Relaxed structures: CdIn2SnAs4

In CdIn2SnAs4, a fraction x of the As atoms was replaced by P. Every composition used one cell of 8 atoms with 4 of these sites, and the atoms and the lattice relaxed.

CdIn2SnAs4 (I-42m), relaxed in PBEsol (VASP):
{"group": "I-42m", "cell": {"a": 6.102, "c": 12.091}, "sites": [["As", "8i", 0.2493, 0.2493, 0.6243], ["Cd", "2a", 0, 0, 0], ["In", "4d", 0, 0.5, 0.25], ["Sn", "2b", 0, 0, 0.5]]}

CdIn2SnAs4 (I-42m), relaxed in PBEsol+D3(BJ) (GPAW):
{"group": "I-42m", "cell": {"a": 6.028, "c": 11.947}, "sites": [["As", "8i", 0.2499, 0.2499, 0.6242], ["Cd", "2a", 0, 0, 0], ["In", "4d", 0, 0.5, 0.25], ["Sn", "2b", 0, 0, 0.5]]}

CdIn2SnAs3P (Cm), relaxed in PBEsol (VASP):
{"group": "Cm", "cell": {"a": 8.555, "b": 8.55, "c": 7.347, "beta": 125.39}, "sites": [["As", "2a", 0.3722, 0.5, 0.2473], ["As", "4b", 0.3737, 0.2509, 0.7514], ["Cd", "2a", 0.0136, 0, 0.0091], ["In", "4b", 0.496, 0.2446, 0.4954], ["P", "2a", 0.3788, 0, 0.2491], ["Sn", "2a", 0.496, 0, 0.0011]]}

CdIn2SnAs2P2 (Fmm2), relaxed in PBEsol (VASP):
{"group": "Fmm2", "cell": {"a": 8.468, "b": 8.471, "c": 11.888}, "sites": [["As", "8d", 0.2476, 0, 0.1244], ["Cd", "4a", 0, 0, 0.991], ["In", "8b", 0.25, 0.25, 0.2546], ["P", "8c", 0, 0.245, 0.376], ["Sn", "4a", 0, 0, 0.499]]}

CdIn2SnAs2P2 (Fmm2), relaxed in PBEsol+D3(BJ) (GPAW):
{"group": "Fmm2", "cell": {"a": 8.367, "b": 8.373, "c": 11.755}, "sites": [["As", "8d", 0.2466, 0, 0.1243], ["Cd", "4a", 0, 0, 0.9904], ["In", "8b", 0.25, 0.25, 0.2547], ["P", "8c", 0, 0.2455, 0.3761], ["Sn", "4a", 0, 0, 0.4994]]}

CdIn2SnAsP3 (Cm), relaxed in r2SCAN (VASP):
{"group": "Cm", "cell": {"a": 8.442, "b": 8.444, "c": 7.247, "beta": 125.48}, "sites": [["As", "2a", 0.3734, 0.5, 0.2483], ["Cd", "2a", 0.0039, 0, 0.9917], ["In", "4b", 0.0008, 0.2551, 0.5044], ["P", "2a", 0.3779, 0, 0.2495], ["P", "4b", 0.3741, 0.2448, 0.7515], ["Sn", "2a", 0.495, 0, 0.9987]]}

CdIn2SnAsP3 (Cm), relaxed in PBEsol (VASP):
{"group": "Cm", "cell": {"a": 8.398, "b": 8.399, "c": 7.219, "beta": 125.43}, "sites": [["As", "2a", 0.3752, 0.5, 0.2479], ["Cd", "2a", 0.0041, 0, 0.9911], ["In", "4b", 0.0007, 0.2553, 0.5046], ["P", "2a", 0.376, 0, 0.2491], ["P", "4b", 0.3741, 0.2464, 0.7519], ["Sn", "2a", 0.495, 0, 0.9989]]}

CdIn2SnP4 (I-42m), relaxed in PBEsol (VASP):
{"group": "I-42m", "cell": {"a": 5.886, "c": 11.659}, "sites": [["Cd", "2a", 0, 0, 0], ["In", "4d", 0, 0.5, 0.25], ["P", "8i", 0.2476, 0.2476, 0.6242], ["Sn", "2b", 0, 0, 0.5]]}

CdIn2SnP4 (I-42m), relaxed in PBEsol+D3(BJ) (GPAW):
{"group": "I-42m", "cell": {"a": 5.823, "c": 11.539}, "sites": [["Cd", "2a", 0, 0, 0], ["In", "4d", 0, 0.5, 0.25], ["P", "8i", 0.2484, 0.2484, 0.624], ["Sn", "2b", 0, 0, 0.5]]}
